Relaxed structures: Fm-3m NaCl(100) on Pa-3 MgSe2(100)

5 cells of NaCl(100) on 2 of MgSe2(100), with [031] along [011]; the film is strained by +3.8% and +3.8% in the plane and −1.4% along its normal. The learned potential PET-MAD placed the film on the substrate, for up to three pairs of terminations. DFT then relaxed up to 6 Å on each side of the interface, with the rest of the substrate held and the rest of the film rigid, and the same atoms of each slab alone.

The interface (35 Cl, 24 Mg, 35 Na and 48 Se atoms), relaxed in r2SCAN+rVV10:
142
Lattice="6.4411 6.4411 0 -6.4411 6.4411 0 0 0 50.4" pbc="T T F"
Se -0.71 0.814 6.739
Se -2.513 4.031 6.735
Se 3.928 4.031 6.735
Se -0.71 7.255 6.739
Mg -0.119 3.251 7.666
Mg -3.104 6.468 7.665
Mg 3.337 6.468 7.665
Mg -0.119 9.692 7.666
Se 2.534 2.607 8.056
Se -5.755 5.831 8.059
Se 0.686 5.831 8.059
Se 2.534 9.049 8.056
Se -0.709 2.509 10.09
Se -2.512 5.727 10.091
Se 3.929 5.727 10.091
Se -0.709 8.95 10.09
Mg 3.185 3.2 10.682
Mg -6.407 6.424 10.686
Mg 0.034 6.424 10.686
Mg 3.185 9.642 10.682
Se 0.686 3.907 11.41
Se -3.907 7.127 11.41
Se 2.534 7.127 11.41
Se 0.686 10.348 11.41
Se -0.686 0.686 13.259
Se -2.534 3.907 13.259
Se 3.907 3.907 13.259
Se -0.686 7.127 13.259
Mg 0 3.22 13.945
Mg -3.22 6.441 13.945
Mg 3.22 6.441 13.945
Mg 0 9.662 13.945
Se 2.534 2.534 14.631
Se -5.755 5.755 14.631
Se 0.686 5.755 14.631
Se 2.534 8.976 14.631
Se -0.686 2.534 16.479
Se -2.534 5.755 16.479
Se 3.907 5.755 16.479
Se -0.686 8.976 16.479
Mg 0 0 17.165
Mg -3.22 3.22 17.165
Mg 3.22 3.22 17.165
Mg 0 6.441 17.165
Se 0.686 3.907 17.852
Se -3.907 7.127 17.852
Se 2.534 7.127 17.852
Se 0.686 10.348 17.852
Se -0.683 0.708 19.662
Se -2.518 3.932 19.685
Se -0.706 7.123 19.699
Se -2.548 10.33 19.71
Mg 0.031 3.197 20.404
Mg 3.259 6.418 20.358
Mg -0.058 9.639 20.402
Mg -3.214 6.47 20.45
Se 0.715 5.74 21.006
Se 2.503 8.951 20.952
Se 0.682 12.169 20.98
Se 2.571 2.576 21.197
Se -0.739 2.615 22.96
Se 3.868 5.803 22.954
Se -2.541 5.825 23.083
Se -0.665 8.995 23.078
Mg 0 0.062 23.358
Mg 3.099 9.684 23.361
Mg 0.152 6.41 23.456
Mg 3.257 3.334 23.847
Se -4.067 7.268 24.223
Se 0.755 10.534 24.223
Se 2.568 7.237 24.34
Se 0.547 3.938 24.478
Cl -2.298 10.15 26.216
Cl -0.353 1.034 27.064
Na 2.088 2.287 27.128
Na -1.412 3.825 27.149
Na -5.148 5.173 27.083
Na 3.457 6.425 27.066
Na -0.276 7.755 27.21
Cl -2.67 6.332 27.32
Cl 2.325 9.06 27.265
Cl 0.963 5.301 27.356
Na -0.31 1.192 29.874
Cl 2.29 2.506 29.891
Cl 3.599 6.342 29.913
Na 2.317 8.969 29.934
Cl 0.95 11.528 29.884
Cl -1.535 3.758 29.957
Na 0.995 5.11 29.969
Na -2.828 6.356 29.956
Cl -0.312 7.798 29.956
Na -1.626 10.271 29.971
Cl -0.29 1.232 32.683
Na 2.287 2.52 32.683
Na -1.578 3.809 32.683
Cl 0.999 5.097 32.683
Cl -2.866 6.385 32.683
Na 3.575 6.385 32.683
Na -0.29 7.673 32.683
Cl 2.287 8.961 32.683
Cl -1.578 10.25 32.683
Na 0.999 11.538 32.683
Na -0.29 1.232 35.421
Cl 2.287 2.52 35.421
Cl -1.578 3.809 35.421
Na 0.999 5.097 35.421
Na -2.866 6.385 35.421
Cl 3.575 6.385 35.421
Cl -0.29 7.673 35.421
Na 2.287 8.961 35.421
Na -1.578 10.25 35.421
Cl 0.999 11.538 35.421
Cl -0.29 1.232 38.159
Na 2.287 2.52 38.159
Na -1.578 3.809 38.159
Cl 0.999 5.097 38.159
Cl -2.866 6.385 38.159
Na 3.575 6.385 38.159
Na -0.29 7.673 38.159
Cl 2.287 8.961 38.159
Cl -1.578 10.25 38.159
Na 0.999 11.538 38.159
Na -0.278 1.24 40.921
Cl 2.285 2.52 40.89
Cl -1.579 3.808 40.89
Na 1.011 5.104 40.921
Na -2.854 6.393 40.921
Cl 3.573 6.385 40.89
Cl -0.291 7.673 40.89
Na 2.299 8.969 40.921
Na -1.566 10.257 40.921
Cl 0.997 11.538 40.89
Na 2.289 2.522 43.591
Na -1.576 3.81 43.591
Na 3.577 6.387 43.591
Na -0.288 7.675 43.591
Na 1.001 11.54 43.591
Cl -0.289 1.232 43.691
Cl 1 5.096 43.691
Cl -2.865 6.384 43.691
Cl 2.288 8.961 43.691
Cl -1.577 10.249 43.691

The strained slab of Fm-3m NaCl(100) alone (35 Cl and 35 Na atoms), relaxed in r2SCAN+rVV10:
70
Lattice="6.4411 6.4411 0 -6.4411 6.4411 0 0 0 30.24" pbc="T T F"
Cl -0.28 1.228 6.85
Cl 2.293 8.956 6.849
Cl -1.572 10.244 6.849
Cl 1.005 5.093 6.851
Cl -2.855 6.378 6.853
Na 3.583 6.383 6.948
Na 1.009 11.533 6.95
Na 2.298 2.514 6.951
Na -1.571 3.802 6.951
Na -0.281 7.66 6.958
Na -0.284 1.228 9.615
Na 1.004 5.09 9.618
Na -2.864 6.375 9.617
Na 2.295 8.959 9.611
Na -1.57 10.246 9.608
Cl 1.002 11.536 9.649
Cl 2.291 2.517 9.651
Cl -1.578 3.804 9.65
Cl 3.582 6.382 9.65
Cl -0.283 7.666 9.65
Cl -0.286 1.226 12.384
Na 2.291 2.514 12.384
Na -1.574 3.802 12.384
Cl 1.002 5.09 12.384
Cl -2.862 6.378 12.384
Na 3.579 6.378 12.384
Na -0.286 7.667 12.384
Cl 2.291 8.955 12.384
Cl -1.574 10.243 12.384
Na 1.003 11.531 12.384
Na -0.286 1.226 15.122
Cl 2.291 2.514 15.122
Cl -1.574 3.802 15.122
Na 1.002 5.09 15.122
Na -2.862 6.378 15.122
Cl 3.579 6.378 15.122
Cl -0.286 7.667 15.122
Na 2.291 8.955 15.122
Na -1.574 10.243 15.122
Cl 1.003 11.531 15.122
Cl -0.286 1.226 17.86
Na 2.291 2.514 17.86
Na -1.574 3.802 17.86
Cl 1.002 5.09 17.86
Cl -2.862 6.378 17.86
Na 3.579 6.378 17.86
Na -0.286 7.667 17.86
Cl 2.291 8.955 17.86
Cl -1.574 10.243 17.86
Na 1.003 11.531 17.86
Na -0.274 1.233 20.621
Cl 2.289 2.514 20.59
Cl -1.575 3.802 20.59
Na 1.014 5.098 20.621
Na -2.85 6.386 20.621
Cl 3.577 6.378 20.59
Cl -0.287 7.667 20.59
Na 2.303 8.963 20.621
Na -1.562 10.251 20.621
Cl 1.001 11.531 20.59
Na 2.293 2.516 23.291
Na -1.572 3.804 23.291
Na 3.581 6.38 23.291
Na -0.284 7.668 23.291
Na 1.005 11.533 23.291
Cl -0.285 1.225 23.392
Cl 1.003 5.09 23.392
Cl -2.861 6.378 23.392
Cl 2.292 8.954 23.392
Cl -1.573 10.243 23.392
